Relaxed structures: P2/c YTaO4(010) on C2/c YNbO4(010)

1 cell of YTaO4(010) on 1 of YNbO4(010), with [100] along [001]; the film is strained by +1.7% and −2.1% in the plane and +0.5% along its normal. The learned potential PET-MAD placed the film on the substrate, for up to three pairs of terminations. DFT then relaxed up to 6 Å on each side of the interface, with the rest of the substrate held and the rest of the film rigid, and the same atoms of each slab alone.

The interface (8 Nb, 64 O, 8 Ta and 16 Y atoms), relaxed in r2SCAN+rVV10:
96
Lattice="5.0729 0 0 0.4014 5.2699 0 0 0 56" pbc="T T F"
O 2.792 1.097 6.592
O 5.225 4.184 6.593
Nb 3.804 0.003 7.648
Y 1.469 2.636 7.583
O 5.032 1.264 8.475
O 2.984 4.005 8.469
O 2.441 1.314 9.281
O 0.501 3.956 9.281
Nb 1.268 0.001 10.056
Y 4.007 2.635 10.304
O 5.134 0.844 11.18
O 2.877 4.426 11.178
O 2.663 1.791 12.064
O 0.275 3.479 12.064
Y 3.805 0 12.962
Nb 1.469 2.635 13.203
O 0.308 1.34 14.023
O 2.63 3.93 14.023
O 2.845 1.34 14.718
O 5.166 3.93 14.718
Nb 4.005 2.635 15.538
Y 1.268 0 15.779
O 5.2 1.791 16.677
O 2.811 3.479 16.677
O 2.61 0.844 17.527
O 5.401 4.426 17.527
Y 1.469 2.635 18.426
Nb 3.805 0 18.667
O 4.965 1.296 19.487
O 3.045 3.975 19.487
O 2.429 1.296 20.181
O 0.509 3.975 20.181
Nb 1.268 0 21.001
Y 4.005 2.635 21.243
O 0.074 0.844 22.141
O 2.864 4.426 22.141
O 2.664 1.79 22.994
O 0.274 3.479 22.994
Y 4.206 5.269 23.891
Nb 1.469 2.634 24.13
O 0.311 1.34 24.953
O 2.628 3.928 24.954
O 2.848 1.334 25.648
O 5.163 3.932 25.647
Nb 4.005 2.633 26.46
Y 1.669 5.268 26.72
O 5.202 1.796 27.604
O 2.809 3.47 27.604
O 2.619 0.83 28.469
O 5.392 4.435 28.469
Y 1.469 2.632 29.326
Ta 4.206 5.267 29.644
O 5.084 1.253 30.424
O 2.926 4.011 30.424
O 2.718 1.376 31.081
O 5.294 3.888 31.081
Ta 4.006 2.632 31.846
Y 1.67 5.267 32.195
O 5.195 1.813 33.03
O 2.817 3.451 33.03
O 2.609 0.807 33.926
O 5.403 4.457 33.927
Y 1.469 2.632 34.746
Ta 4.206 5.266 35.117
O 5.085 1.278 35.868
O 2.926 3.985 35.868
O 2.726 1.35 36.537
O 5.285 3.913 36.537
Ta 4.005 2.632 37.288
Y 1.669 5.267 37.659
O 5.202 1.822 38.478
O 2.81 3.442 38.479
O 2.609 0.807 39.388
O 5.403 4.457 39.388
Y 1.469 2.632 40.207
Ta 4.206 5.266 40.578
O 5.085 1.278 41.329
O 2.926 3.985 41.329
O 2.726 1.35 41.999
O 5.285 3.913 41.999
Ta 4.005 2.632 42.75
Y 1.669 5.267 43.121
O 5.202 1.822 43.94
O 2.81 3.442 43.94
O 2.615 0.834 44.853
O 5.395 4.429 44.852
Y 1.469 2.633 45.689
Ta 4.206 5.266 46.009
O 5.078 1.244 46.751
O 2.933 4.018 46.752
O 2.68 1.404 47.537
O 5.331 3.86 47.534
Ta 4.002 2.635 48.315
Y 1.266 0 48.475
O 4.999 1.54 49.406
O 3.011 3.734 49.408

The strained slab of P2/c YTaO4(010) alone (32 O, 8 Ta and 8 Y atoms), relaxed in r2SCAN+rVV10:
48
Lattice="5.0729 0 0 0.4014 5.2699 0 0 0 34.56" pbc="T T F"
O 2.815 1.09 6.814
O 5.201 4.173 6.814
Y 1.471 2.631 7.727
Ta 4.208 5.266 7.908
O 5.135 1.232 8.68
O 2.88 4.029 8.679
O 2.736 1.375 9.461
O 5.28 3.886 9.461
Ta 4.008 2.631 10.201
Y 1.672 5.266 10.523
O 5.195 1.793 11.361
O 2.821 3.468 11.36
O 2.611 0.805 12.273
O 5.405 4.456 12.273
Y 1.471 2.631 13.092
Ta 4.208 5.265 13.463
O 5.087 1.277 14.214
O 2.928 3.983 14.214
O 2.728 1.348 14.884
O 5.287 3.912 14.884
Ta 4.007 2.63 15.635
Y 1.671 5.266 16.006
O 5.204 1.821 16.825
O 2.812 3.441 16.825
O 2.611 0.805 17.734
O 5.405 4.456 17.735
Y 1.471 2.631 18.554
Ta 4.208 5.265 18.925
O 5.087 1.277 19.676
O 2.928 3.983 19.676
O 2.728 1.348 20.345
O 5.287 3.912 20.345
Ta 4.007 2.63 21.096
Y 1.671 5.266 21.467
O 5.204 1.821 22.286
O 2.812 3.441 22.287
O 2.617 0.833 23.2
O 5.397 4.428 23.198
Y 1.471 2.632 24.036
Ta 4.208 5.265 24.355
O 5.08 1.243 25.098
O 2.935 4.016 25.099
O 2.682 1.403 25.883
O 5.332 3.859 25.881
Ta 4.004 2.634 26.662
Y 1.669 5.269 26.822
O 5.001 1.539 27.753
O 3.013 3.733 27.754
